Relaxed structures from a DFT study of these cases:
- dichlorobis(cyclopentadienyl)hafnium adsorbed on a full inhibitor layer of aniline (bound by aniline + OH* → C6H6N* + H2O; 4.2 per nm²) on amorphous HfO2 with 6.7 OH per nm²
- the reaction [C6H6N]* + HfCp2Cl2 → Cl* + [C6H6N]Hf(C5H5)2Cl (HfCp2Cl2 = dichlorobis(cyclopentadienyl)hafnium) at a full inhibitor layer of aniline (bound by aniline + OH* → C6H6N* + H2O; 4.2 per nm²) on amorphous HfO2 with 6.7 OH per nm²
- the reaction O-H* + HfCp2Cl2 → O-Hf(C5H5)2Cl* + HCl (HfCp2Cl2 = dichlorobis(cyclopentadienyl)hafnium) at a full inhibitor layer of aniline (bound by aniline + OH* → C6H6N* + H2O; 4.2 per nm²) on amorphous HfO2 with 6.7 OH per nm²
- the reaction O-H* + HfCp2Cl2 → O-Hf(C5H5)Cl2* + CpH (HfCp2Cl2 = dichlorobis(cyclopentadienyl)hafnium) at a full inhibitor layer of aniline (bound by aniline + OH* → C6H6N* + H2O; 4.2 per nm²) on amorphous HfO2 with 6.7 OH per nm²
- dichlorobis(cyclopentadienyl)hafnium adsorbed on a full inhibitor layer of aniline (bound by aniline + OH* → C6H6N* + H2O; 4.2 per nm²), less one molecule per cell, on amorphous HfO2 with 6.7 OH per nm²
- the reaction O-H* + HfCp2Cl2 → O-Hf(C5H5)2Cl* + HCl (HfCp2Cl2 = dichlorobis(cyclopentadienyl)hafnium) at a full inhibitor layer of aniline (bound by aniline + OH* → C6H6N* + H2O; 4.2 per nm²), less one molecule per cell, on amorphous HfO2 with 6.7 OH per nm²
- the reaction [C6H6N]* + HfCp2Cl2 → Cl* + [C6H6N]Hf(C5H5)2Cl (HfCp2Cl2 = dichlorobis(cyclopentadienyl)hafnium) at a full inhibitor layer of aniline (bound by aniline + OH* → C6H6N* + H2O; 4.2 per nm²), less one molecule per cell, on amorphous HfO2 with 6.7 OH per nm²
- the reaction O-H* + HfCp2Cl2 → O-Hf(C5H5)Cl2* + CpH (HfCp2Cl2 = dichlorobis(cyclopentadienyl)hafnium) at a full inhibitor layer of aniline (bound by aniline + OH* → C6H6N* + H2O; 4.2 per nm²), less one molecule per cell, on amorphous HfO2 with 6.7 OH per nm²

They can include metastable forms and reference structures, such as a clean host or a free molecule. Learned potentials proposed many of the starting structures, and made any amorphous part.

A slab (C34Cl2H44Hf29N4O59), relaxed in r2SCAN+rVV10 with the first 49 atoms held:
172
Lattice="11.0452 0 0 -0.3012 10.8186 0 0 0 32.5" pbc="T T F"
H 3.936 6.808 6
O 4.147 7.473 6.655
H 0.503 1.544 7.021
H 2.618 3.776 7.005
O 1.034 0.885 7.479
O 1.971 3.436 7.627
H 6.892 8.544 7.691
O 1.544 9.102 7.869
O 9.528 8.735 8.066
Hf 3.057 7.979 8.209
H 4.377 10.627 8.22
O 2.018 6.307 8.3
O 4.565 9.685 8.312
O 6.901 8.257 8.61
Hf -0.088 9.996 8.559
O 10.165 4.413 8.75
Hf 2.333 1.742 8.914
O 4.261 1.958 8.916
Hf 1.026 4.792 8.981
H 6.879 6.044 8.958
O 9.872 0.572 9.287
O 6.962 5.309 9.578
O 7.571 2.533 9.751
Hf 8.725 8.243 9.782
O 1.72 0.124 9.932
Hf 5.617 9.168 10.042
O 1.548 3.061 10.13
Hf 8.717 4.309 10.109
O 3.958 7.954 10.117
Hf 5.618 2.347 10.356
O 9.403 6.454 10.389
O 10.53 9.066 10.431
O 5.564 0.263 10.567
Hf 8.797 1.012 10.78
O 7.66 9.826 10.836
O 0.983 5.385 10.872
O 5.046 4.194 10.951
O 6.887 7.56 10.973
O 9.74 2.813 11.216
Hf 6.206 5.764 11.69
O 1.466 8.172 11.661
Hf 0.733 10.249 11.7
Hf -0.152 6.857 11.828
Hf 0.517 3.438 11.92
O 7.726 4.499 11.956
O 4.279 2.079 12.061
O 6.846 1.814 12.203
Hf 3.387 7.977 12.179
O 5.192 9.052 12.168
O 9.964 0.186 12.264
O 0.998 1.493 12.352
O 4.176 6.123 12.35
O 2.788 10.191 12.548
Hf 5.16 0.296 12.643
O 10.284 5.035 12.591
Hf 4.04 3.958 12.816
O 9.4 8.107 12.802
Hf 7.376 8.688 12.759
O 2.07 4.009 13.153
O 6.749 6.885 13.474
O 6.703 10.457 13.506
Hf 7.483 3.152 13.567
O 5.806 4.329 13.611
O 0.436 9.911 13.729
O 0.392 6.866 13.904
Hf 10.783 1.071 13.99
O -0.05 3.155 14.218
O 2.989 8.115 14.242
O 8.856 1.756 14.293
O 4.46 0.046 14.551
Hf 10.248 5.145 14.576
O 8.295 4.703 14.82
Hf 10.144 8.62 14.756
Hf 2.233 10.093 14.77
O 3.87 2.831 14.853
O 7.925 8.745 14.891
O 6.498 1.9 14.951
H 5.72 4.961 14.956
O 1.583 1.224 15.08
Hf 1.872 3.357 15.12
O 3.188 5.234 15.148
Hf 7.901 0.16 15.166
Hf 7.488 6.657 15.384
Hf 1.895 6.831 15.367
O 9.615 10.54 15.38
O 9.502 6.825 15.591
O 0.754 5.039 15.835
Hf 4.857 1.484 15.925
O 5.828 5.399 15.882
O 0.948 8.626 15.865
H 7.528 3.538 16.613
O 6.547 0.149 16.726
N 3.155 10.648 16.835
Hf 4.156 4.905 16.935
H 3.911 9.98 17.002
O 2.583 3.455 17.15
O 3.037 6.731 17.144
H 0.923 0.561 17.287
N 6.988 7.337 17.32
H 6.353 10.414 17.521
H 9.571 7.937 17.601
N 5.151 2.911 17.652
C 7.568 3.295 17.663
H 6.066 7.07 17.651
H 9.676 3.651 17.814
H 2.001 3.476 17.921
H 3.056 7.282 17.932
C 2.882 0.175 18.079
C 1.548 0.593 18.17
C 7.523 8.293 18.159
C 8.906 8.545 18.203
H 4.438 2.646 18.334
C 6.392 2.943 18.334
C 8.772 3.362 18.347
N 4.719 5.465 18.887
C 6.706 9.047 19.029
H 5.546 4.894 19.065
H 5.641 8.831 19.06
C 9.434 9.487 19.071
H 10.507 9.638 19.083
C 3.659 0.188 19.246
H 4.395 10.686 19.198
C 1.031 1.036 19.38
H -0.002 1.359 19.423
H 2.591 6.993 19.611
C 6.455 2.674 19.707
C 8.833 3.082 19.707
C 4.649 6.387 19.911
C 7.247 9.988 19.897
C 8.617 10.224 19.923
H 9.58 5.974 20.122
C 3.514 7.187 20.148
H 5.543 2.414 20.236
H 9.774 3.133 20.236
Cl 1.197 4.527 20.215
C 7.668 2.739 20.381
C 3.127 0.613 20.457
C 1.809 1.046 20.534
H 9.338 0.14 20.599
H 6.626 5.935 20.624
H 6.588 10.537 20.56
C 5.743 6.546 20.788
H 0.296 7.773 21.047
C 9.737 6.229 21.158
C 3.517 8.143 21.157
H 3.754 0.598 21.344
H 2.636 8.759 21.298
H 7.71 2.513 21.442
H 1.382 1.39 21.468
C 10.679 7.17 21.65
C 5.726 7.482 21.804
H 3.547 5.222 21.964
C 4.619 8.308 21.988
H 8.333 4.88 22.213
C 9.076 5.659 22.259
H 6.599 7.587 22.439
Hf 0.442 4.95 22.473
C 2.926 5.045 22.828
H 4.613 9.056 22.772
H 2.749 2.829 22.878
Cl 10.342 2.856 22.866
C 10.578 7.192 23.058
C 2.509 3.786 23.315
C 9.609 6.234 23.443
H 2.472 7.104 23.504
C 2.335 6.042 23.63
H 0.103 7.82 23.724
C 1.688 4.004 24.447
H 9.308 5.997 24.453
C 1.565 5.394 24.638
H 1.195 3.24 25.025
H 0.997 5.88 25.417

A slab (C34Cl2H44Hf29N4O59), relaxed in r2SCAN+rVV10 with the first 49 atoms held:
172
Lattice="11.0452 0 0 -0.3012 10.8186 0 0 0 32.5" pbc="T T F"
H 3.936 6.808 6
O 4.147 7.473 6.655
H 0.503 1.544 7.021
H 2.618 3.776 7.005
O 1.034 0.885 7.479
O 1.971 3.436 7.627
H 6.892 8.544 7.691
O 1.544 9.102 7.869
O 9.528 8.735 8.066
Hf 3.057 7.979 8.209
H 4.377 10.627 8.22
O 2.018 6.307 8.3
O 4.565 9.685 8.312
O 6.901 8.257 8.61
Hf -0.088 9.996 8.559
O 10.165 4.413 8.75
Hf 2.333 1.742 8.914
O 4.261 1.958 8.916
Hf 1.026 4.792 8.981
H 6.879 6.044 8.958
O 9.872 0.572 9.287
O 6.962 5.309 9.578
O 7.571 2.533 9.751
Hf 8.725 8.243 9.782
O 1.72 0.124 9.932
Hf 5.617 9.168 10.042
O 1.548 3.061 10.13
Hf 8.717 4.309 10.109
O 3.958 7.954 10.117
Hf 5.618 2.347 10.356
O 9.403 6.454 10.389
O 10.53 9.066 10.431
O 5.564 0.263 10.567
Hf 8.797 1.012 10.78
O 7.66 9.826 10.836
O 0.983 5.385 10.872
O 5.046 4.194 10.951
O 6.887 7.56 10.973
O 9.74 2.813 11.216
Hf 6.206 5.764 11.69
O 1.466 8.172 11.661
Hf 0.733 10.249 11.7
Hf -0.152 6.857 11.828
Hf 0.517 3.438 11.92
O 7.726 4.499 11.956
O 4.279 2.079 12.061
O 6.846 1.814 12.203
Hf 3.387 7.977 12.179
O 5.192 9.052 12.168
O 9.965 0.186 12.264
O 0.998 1.493 12.352
O 4.176 6.123 12.35
O 2.789 10.192 12.548
Hf 5.159 0.296 12.642
O 10.284 5.035 12.592
Hf 4.04 3.957 12.817
O 9.4 8.108 12.802
Hf 7.376 8.688 12.76
O 2.07 4.011 13.152
O 6.749 6.886 13.475
O 6.703 10.457 13.506
Hf 7.483 3.152 13.567
O 5.806 4.329 13.611
O 0.436 9.911 13.729
O 0.391 6.866 13.905
Hf 10.783 1.071 13.99
O -0.049 3.155 14.218
O 2.987 8.115 14.242
O 8.856 1.757 14.293
O 4.46 0.045 14.552
Hf 10.247 5.146 14.577
O 3.869 2.829 14.848
O 8.294 4.704 14.82
Hf 10.143 8.62 14.756
Hf 2.233 10.093 14.77
O 7.924 8.746 14.892
O 6.497 1.9 14.951
H 5.718 4.963 14.959
O 1.584 1.225 15.077
Hf 1.871 3.359 15.12
Hf 7.901 0.161 15.166
O 3.186 5.232 15.153
Hf 7.487 6.658 15.385
Hf 1.894 6.831 15.368
O 9.614 10.54 15.38
O 9.501 6.826 15.592
O 0.753 5.04 15.836
Hf 4.857 1.486 15.923
O 5.826 5.401 15.885
O 0.948 8.627 15.866
H 7.532 3.544 16.617
O 6.547 0.15 16.727
N 3.153 10.653 16.836
Hf 4.154 4.906 16.939
H 3.908 9.984 17.007
O 3.044 6.737 17.142
O 2.584 3.453 17.15
H 0.921 0.571 17.278
N 6.991 7.336 17.324
H 6.353 10.414 17.522
H 9.574 7.934 17.603
N 5.151 2.913 17.651
C 7.568 3.3 17.668
H 6.068 7.07 17.655
H 9.676 3.658 17.827
H 2.007 3.453 17.925
H 3.06 7.287 17.931
C 2.877 0.184 18.078
C 1.544 0.604 18.163
C 7.527 8.291 18.163
C 8.91 8.544 18.204
H 4.438 2.644 18.332
C 6.391 2.946 18.335
C 8.771 3.366 18.355
N 4.704 5.459 18.897
C 6.711 9.046 19.033
H 5.528 4.887 19.084
H 5.646 8.831 19.065
C 9.44 9.486 19.071
H 10.513 9.638 19.08
C 3.65 0.197 19.248
H 4.384 10.69 19.205
C 1.023 1.053 19.369
H -0.01 1.378 19.406
H 2.57 6.986 19.598
C 6.45 2.675 19.708
C 8.827 3.082 19.715
C 4.628 6.39 19.914
C 7.254 9.987 19.9
C 8.624 10.225 19.924
C 3.49 7.189 20.137
H 5.537 2.413 20.234
H 9.767 3.131 20.246
Cl 1.151 4.547 20.201
H 9.496 5.955 20.156
C 7.661 2.737 20.386
C 3.113 0.628 20.455
C 1.796 1.065 20.525
H 9.346 0.142 20.598
H 6.601 5.944 20.644
H 6.595 10.537 20.564
C 5.716 6.556 20.796
H 0.23 7.759 21.033
C 3.485 8.154 21.138
C 9.675 6.214 21.189
H 3.737 0.612 21.345
H 2.601 8.768 21.269
H 7.7 2.508 21.445
H 1.367 1.411 21.457
C 10.627 7.159 21.654
C 5.691 7.5 21.805
H 3.52 5.211 21.938
C 4.582 8.328 21.973
H 8.295 4.871 22.283
C 9.04 5.65 22.307
H 6.559 7.612 22.445
Hf 0.415 4.947 22.472
C 2.903 5.039 22.806
H 4.569 9.083 22.751
H 2.726 2.825 22.872
Cl 10.328 2.848 22.868
C 10.557 7.19 23.063
C 2.487 3.785 23.303
C 9.598 6.231 23.475
H 2.457 7.103 23.474
C 2.319 6.043 23.606
H 0.097 7.821 23.713
C 1.676 4.01 24.44
H 9.321 6 24.493
C 1.557 5.402 24.624
H 1.185 3.251 25.027
H 0.995 5.894 25.404

A slab (C34Cl2H44Hf29N4O59), relaxed in r2SCAN+rVV10 with the first 49 atoms held:
172
Lattice="11.0452 0 0 -0.3012 10.8186 0 0 0 32.5" pbc="T T F"
H 3.936 6.808 6
O 4.147 7.473 6.655
H 0.503 1.544 7.021
H 2.618 3.776 7.005
O 1.034 0.885 7.479
O 1.971 3.436 7.627
H 6.892 8.544 7.691
O 1.544 9.102 7.869
O 9.528 8.735 8.066
Hf 3.057 7.979 8.209
H 4.377 10.627 8.22
O 2.018 6.307 8.3
O 4.565 9.685 8.312
O 6.901 8.257 8.61
Hf -0.088 9.996 8.559
O 10.165 4.413 8.75
Hf 2.333 1.742 8.914
O 4.261 1.958 8.916
Hf 1.026 4.792 8.981
H 6.879 6.044 8.958
O 9.872 0.572 9.287
O 6.962 5.309 9.578
O 7.571 2.533 9.751
Hf 8.725 8.243 9.782
O 1.72 0.124 9.932
Hf 5.617 9.168 10.042
O 1.548 3.061 10.13
Hf 8.717 4.309 10.109
O 3.958 7.954 10.117
Hf 5.618 2.347 10.356
O 9.403 6.454 10.389
O 10.53 9.066 10.431
O 5.564 0.263 10.567
Hf 8.797 1.012 10.78
O 7.66 9.826 10.836
O 0.983 5.385 10.872
O 5.046 4.194 10.951
O 6.887 7.56 10.973
O 9.74 2.813 11.216
Hf 6.206 5.764 11.69
O 1.466 8.172 11.661
Hf 0.733 10.249 11.7
Hf -0.152 6.857 11.828
Hf 0.517 3.438 11.92
O 7.726 4.499 11.956
O 4.279 2.079 12.061
O 6.846 1.814 12.203
Hf 3.387 7.977 12.179
O 5.192 9.052 12.168
O 9.965 0.186 12.263
O 0.997 1.494 12.35
O 4.177 6.123 12.351
O 2.789 10.192 12.549
Hf 5.162 0.297 12.642
O 10.285 5.035 12.593
Hf 4.041 3.957 12.816
O 9.399 8.107 12.802
Hf 7.377 8.687 12.76
O 2.07 4.011 13.153
O 6.748 6.885 13.476
O 6.705 10.458 13.504
Hf 7.483 3.153 13.568
O 5.806 4.328 13.611
O 0.435 9.909 13.728
O 0.389 6.867 13.906
Hf 10.784 1.07 13.99
O -0.05 3.155 14.22
O 2.989 8.113 14.239
O 8.857 1.756 14.292
O 4.464 0.044 14.55
Hf 10.246 5.146 14.579
O 3.87 2.826 14.848
O 8.293 4.703 14.824
Hf 10.143 8.617 14.757
Hf 2.237 10.092 14.764
O 7.924 8.746 14.891
O 6.499 1.902 14.952
H 5.713 4.954 14.968
O 1.586 1.223 15.071
Hf 1.872 3.357 15.121
Hf 7.901 0.162 15.165
O 3.187 5.226 15.158
Hf 7.482 6.655 15.386
Hf 1.897 6.831 15.366
O 9.615 10.539 15.384
O 9.495 6.827 15.597
O 0.754 5.043 15.835
Hf 4.858 1.485 15.924
O 5.823 5.391 15.892
O 0.949 8.622 15.865
H 7.535 3.528 16.646
O 6.546 0.155 16.725
N 3.144 10.652 16.827
Hf 4.148 4.903 16.949
H 3.898 9.989 17.022
O 2.58 3.449 17.149
O 3.067 6.752 17.128
H 0.866 0.44 17.203
N 6.947 7.348 17.311
H 6.349 10.417 17.519
H 6.002 7.121 17.604
N 5.142 2.912 17.659
C 7.559 3.296 17.7
H 9.535 7.858 17.68
H 2.002 3.469 17.925
H 9.665 3.654 17.882
H 3.074 7.303 17.918
C 2.826 0.188 18.048
C 1.47 0.533 18.095
C 7.482 8.283 18.17
H 4.422 2.638 18.331
C 8.871 8.485 18.265
C 6.374 2.95 18.357
C 8.753 3.37 18.402
N 4.644 5.44 18.94
H 5.588 8.883 19.006
C 6.66 9.065 19.011
H 4.629 0.012 19.214
C 3.575 0.28 19.23
H 5.473 4.883 19.153
C 9.399 9.407 19.154
H 10.474 9.522 19.207
C 0.901 0.983 19.276
H 10.897 1.255 19.286
H 2.485 6.954 19.541
C 6.418 2.694 19.733
C 8.793 3.104 19.766
C 4.541 6.404 19.921
C 7.202 9.989 19.897
C 8.577 10.176 19.974
Cl 1.101 4.47 20.064
C 3.391 7.204 20.082
H 5.499 2.431 20.251
H 9.726 3.159 20.307
C 2.99 0.709 20.415
C 1.647 1.065 20.447
C 7.619 2.769 20.428
H 6.539 10.561 20.536
H 9.298 0.079 20.664
H 9.31 5.876 20.726
H 6.494 6.006 20.731
H 0.43 7.44 20.69
C 5.607 6.627 20.818
C 3.365 8.24 21.009
H 2.476 8.857 21.084
H 3.594 0.755 21.316
H 1.175 1.407 21.358
H 7.644 2.562 21.492
H 3.623 3.968 21.468
C 9.852 6.22 21.595
C -0.039 7.043 21.576
C 5.561 7.642 21.756
C 4.449 8.48 21.845
C 3.166 4.148 22.429
Hf 0.742 4.813 22.435
H 6.415 7.8 22.405
H 4.426 9.292 22.563
H 3.458 6.34 22.694
Cl 10.387 2.9 22.902
C 9.567 5.905 22.938
C 0.399 7.221 22.903
H 2.375 2.152 23.009
C 3.056 5.409 23.061
C 2.508 3.197 23.233
H 1.259 7.794 23.212
H 8.767 5.27 23.28
C 10.561 6.497 23.753
C 2.356 5.222 24.281
C 2.006 3.861 24.381
H 10.617 6.438 24.829
H 2.125 5.992 25.001
H 1.432 3.403 25.172

A slab (C24H34Hf28N4O59), relaxed in r2SCAN+rVV10 with the first 49 atoms held:
149
Lattice="11.0452 0 0 -0.3012 10.8186 0 0 0 30" pbc="T T F"
H 3.936 6.808 6
O 4.147 7.473 6.655
H 0.503 1.544 7.021
H 2.618 3.776 7.005
O 1.034 0.885 7.479
O 1.971 3.436 7.627
H 6.892 8.544 7.691
O 1.544 9.102 7.87
O 9.528 8.735 8.066
Hf 3.057 7.979 8.209
H 4.377 10.627 8.22
O 2.018 6.307 8.3
O 4.565 9.685 8.312
O 6.901 8.257 8.61
Hf -0.088 9.996 8.559
O 10.165 4.413 8.75
Hf 2.333 1.742 8.914
O 4.261 1.958 8.916
Hf 1.026 4.792 8.981
H 6.879 6.044 8.958
O 9.872 0.572 9.287
O 6.962 5.309 9.578
O 7.571 2.533 9.751
Hf 8.725 8.243 9.782
O 1.72 0.124 9.932
Hf 5.617 9.168 10.042
O 1.548 3.061 10.13
Hf 8.717 4.309 10.109
O 3.958 7.954 10.117
Hf 5.618 2.347 10.356
O 9.403 6.454 10.389
O 10.53 9.066 10.431
O 5.564 0.263 10.567
Hf 8.797 1.012 10.78
O 7.66 9.826 10.836
O 0.983 5.385 10.872
O 5.046 4.194 10.951
O 6.887 7.56 10.973
O 9.74 2.813 11.216
Hf 6.206 5.764 11.69
O 1.466 8.172 11.661
Hf 0.733 10.249 11.7
Hf -0.152 6.857 11.828
Hf 0.517 3.438 11.92
O 7.726 4.499 11.956
O 4.279 2.079 12.061
O 6.846 1.814 12.203
Hf 3.387 7.977 12.179
O 5.192 9.052 12.168
O 9.967 0.186 12.262
O 1 1.494 12.352
O 4.179 6.127 12.353
Hf 5.155 0.296 12.647
O 10.283 5.037 12.591
O 2.79 10.193 12.555
Hf 4.045 3.951 12.818
O 9.397 8.109 12.802
Hf 7.373 8.689 12.762
O 2.071 4.026 13.144
O 6.75 6.887 13.478
O 6.701 10.459 13.512
Hf 7.481 3.155 13.567
O 5.809 4.337 13.614
O 0.438 9.911 13.729
O 0.386 6.869 13.905
Hf 10.779 1.071 13.987
O -0.048 3.155 14.208
O 2.988 8.111 14.241
O 8.853 1.756 14.299
O 4.461 0.042 14.564
Hf 10.245 5.15 14.576
O 3.873 2.811 14.787
O 8.294 4.706 14.819
Hf 10.142 8.617 14.752
Hf 2.231 10.092 14.773
O 7.919 8.745 14.895
O 6.496 1.909 14.955
H 5.718 4.952 14.986
O 1.58 1.225 15.077
Hf 1.875 3.357 15.099
Hf 7.896 0.16 15.175
O 3.184 5.208 15.175
Hf 7.481 6.659 15.389
Hf 1.899 6.827 15.366
O 9.614 10.539 15.374
O 9.496 6.829 15.6
O 0.754 5.036 15.828
Hf 4.85 1.505 15.92
O 5.828 5.392 15.908
O 0.948 8.622 15.864
H 7.618 3.474 16.616
O 6.525 0.165 16.723
N 3.123 10.676 16.852
Hf 4.151 4.905 16.965
H 3.871 10.005 17.045
O 2.62 3.422 17.116
O 3.051 6.756 17.127
H 0.916 0.704 17.257
N 6.936 7.35 17.315
H 9.451 8.219 17.492
H 6.291 10.414 17.51
N 5.21 2.927 17.66
C 7.628 3.349 17.688
H 6.034 7.031 17.657
H 2.224 2.99 17.884
H 9.713 3.806 17.856
H 2.949 7.225 17.966
C 2.849 0.251 18.078
C 1.538 0.744 18.143
C 7.402 8.353 18.134
C 8.746 8.768 18.105
H 4.515 2.657 18.358
C 6.44 3.04 18.357
C 8.807 3.542 18.396
C 9.198 9.795 18.916
H 10.245 10.069 18.869
N 4.479 5.411 18.98
C 6.548 9.014 19.046
H 5.518 8.678 19.129
H 4.318 10.674 19.236
C 3.608 0.249 19.26
C 1.042 1.282 19.327
H 0.024 1.659 19.344
H 5.368 5.02 19.293
H 1.928 6.126 19.352
C 6.478 2.904 19.751
C 8.834 3.428 19.782
C 8.342 10.45 19.796
C 7.016 10.035 19.864
C 3.996 6.275 19.953
C 2.632 6.623 20.012
H 5.563 2.66 20.284
H 9.751 3.603 20.333
H 9 0.44 20.421
C 3.098 0.767 20.442
C 1.817 1.309 20.482
C 7.662 3.099 20.453
H 6.334 10.515 20.559
H 5.903 6.573 20.903
C 4.85 6.836 20.92
C 2.168 7.546 20.942
H 1.115 7.805 20.95
H 3.71 0.747 21.337
H 1.423 1.726 21.401
H 7.663 3 21.532
C 4.373 7.738 21.857
C 3.033 8.118 21.866
H 5.061 8.16 22.581
H 2.668 8.837 22.588

A slab (C34ClH43Hf29N4O59), relaxed in r2SCAN+rVV10 with the first 49 atoms held:
170
Lattice="11.0452 0 0 -0.3012 10.8186 0 0 0 32.5" pbc="T T F"
H 3.936 6.808 6
O 4.147 7.473 6.655
H 0.503 1.544 7.021
H 2.618 3.776 7.005
O 1.034 0.885 7.479
O 1.971 3.436 7.627
H 6.892 8.544 7.691
O 1.544 9.102 7.869
O 9.528 8.735 8.066
Hf 3.057 7.979 8.209
H 4.377 10.627 8.22
O 2.018 6.307 8.3
O 4.565 9.685 8.312
O 6.901 8.257 8.61
Hf -0.088 9.996 8.559
O 10.165 4.413 8.75
Hf 2.333 1.742 8.914
O 4.261 1.958 8.916
Hf 1.026 4.792 8.981
H 6.879 6.044 8.958
O 9.872 0.572 9.287
O 6.962 5.309 9.578
O 7.571 2.533 9.751
Hf 8.725 8.243 9.782
O 1.72 0.124 9.932
Hf 5.617 9.168 10.042
O 1.548 3.061 10.13
Hf 8.717 4.309 10.109
O 3.958 7.954 10.117
Hf 5.618 2.347 10.356
O 9.403 6.454 10.389
O 10.53 9.066 10.431
O 5.564 0.263 10.567
Hf 8.797 1.012 10.78
O 7.66 9.826 10.836
O 0.983 5.385 10.872
O 5.046 4.194 10.951
O 6.887 7.56 10.973
O 9.74 2.813 11.216
Hf 6.206 5.764 11.69
O 1.466 8.172 11.661
Hf 0.733 10.249 11.7
Hf -0.152 6.857 11.828
Hf 0.517 3.438 11.92
O 7.726 4.499 11.956
O 4.279 2.079 12.061
O 6.846 1.814 12.203
Hf 3.387 7.977 12.179
O 5.192 9.052 12.168
O 9.967 0.182 12.257
O 1.003 1.507 12.382
O 4.148 6.13 12.377
O 10.298 5.041 12.616
O 2.784 10.189 12.55
Hf 5.159 0.309 12.652
Hf 4.033 3.944 12.763
O 9.386 8.101 12.761
Hf 7.366 8.712 12.76
O 2.062 4.116 13.202
O 5.793 4.369 13.545
O 6.729 6.895 13.469
O 6.65 10.467 13.546
Hf 7.443 3.164 13.606
O 0.418 9.899 13.741
O 0.351 6.911 13.931
Hf 10.711 1.038 13.996
O -0.088 3.13 14.225
O 8.794 1.705 14.303
O 2.992 8.14 14.254
O 4.374 0.242 14.535
Hf 10.302 5.157 14.59
O 3.848 3.025 14.71
Hf 10.09 8.58 14.729
Hf 2.245 10.129 14.744
O 8.35 4.654 14.801
O 7.966 8.773 14.811
O 6.434 2.004 15.012
O 1.532 1.189 15.084
Hf 1.859 3.206 15.074
Hf 7.843 0.141 15.216
H 5.672 4.713 15.228
Hf 7.376 6.567 15.336
O 9.591 10.528 15.416
Hf 1.923 6.961 15.483
O 9.428 6.801 15.629
O 1.004 5.035 15.696
O 0.94 8.61 15.929
Hf 4.752 1.662 15.982
O 5.886 5.208 16.051
O 6.358 0.156 16.647
O 3.344 6.391 16.689
H 5.393 7.526 16.784
N 6.398 7.693 16.803
N 3.082 10.725 16.795
O 2.847 3.199 16.946
H 7.704 2.779 17.041
H 3.891 10.123 16.963
H 0.4 10.766 17.14
H 6.064 10.42 17.45
H 2.336 3.007 17.743
Hf 4.356 4.945 17.707
H 8.888 8.017 17.724
H 0.572 4.277 17.789
N 5.174 2.712 17.908
C 2.669 0.01 18.021
C 6.761 8.316 17.963
C 1.271 0.002 18.057
C 7.608 2.48 18.081
H 9.697 2.076 18.344
H 6.812 5.192 18.434
C 8.108 8.42 18.364
H 4.389 2.45 18.51
H 0.233 7.444 18.62
H 4.743 8.755 18.556
C 6.341 2.464 18.673
C 8.721 2.094 18.816
C 0.373 4.047 18.826
C 5.789 8.853 18.833
N 5.956 5.496 18.892
H 2.824 7.893 19.032
C 3.361 0.116 19.235
H 4.445 0.161 19.224
O 3.157 5.018 19.224
C 0.603 0.003 19.273
H 9.805 5.494 19.302
H 10.266 10.799 19.268
H 1.82 2.402 19.366
C 1.031 3.087 19.64
C 10.476 4.716 19.63
C 0.721 7.476 19.584
C 8.433 8.933 19.609
C 2.089 7.746 19.807
H 9.471 8.958 19.908
C 6.233 2.16 20.031
C 6.133 9.365 20.075
C 8.599 1.741 20.156
C 6.204 5.695 20.246
H 7.971 4.475 20.34
C 2.683 0.112 20.449
C 1.298 0.028 20.475
H 5.262 2.224 20.514
Hf 1.688 5.373 20.486
H 4.509 6.935 20.495
C 7.457 9.392 20.485
H 9.471 1.441 20.721
H 5.351 9.719 20.739
C 7.355 1.807 20.765
C 0.509 3.187 20.939
C 10.581 4.209 20.944
C 7.309 5.126 20.897
C 0.096 7.315 20.853
C 5.34 6.481 21.009
H 10.101 7.087 21.03
C 2.316 7.719 21.197
H 3.246 0.159 21.375
H 0.465 10.816 21.419
H 7.725 9.764 21.464
H 3.252 7.881 21.701
H 7.249 1.58 21.82
H 0.838 2.62 21.794
H 10.019 4.542 21.8
C 1.083 7.456 21.84
C 7.509 5.328 22.256
C 5.548 6.686 22.361
Cl 2.681 4.698 22.571
H 8.336 4.839 22.758
H 0.941 7.341 22.904
H 4.852 7.29 22.933
C 6.639 6.114 23.002
H 6.8 6.262 24.062
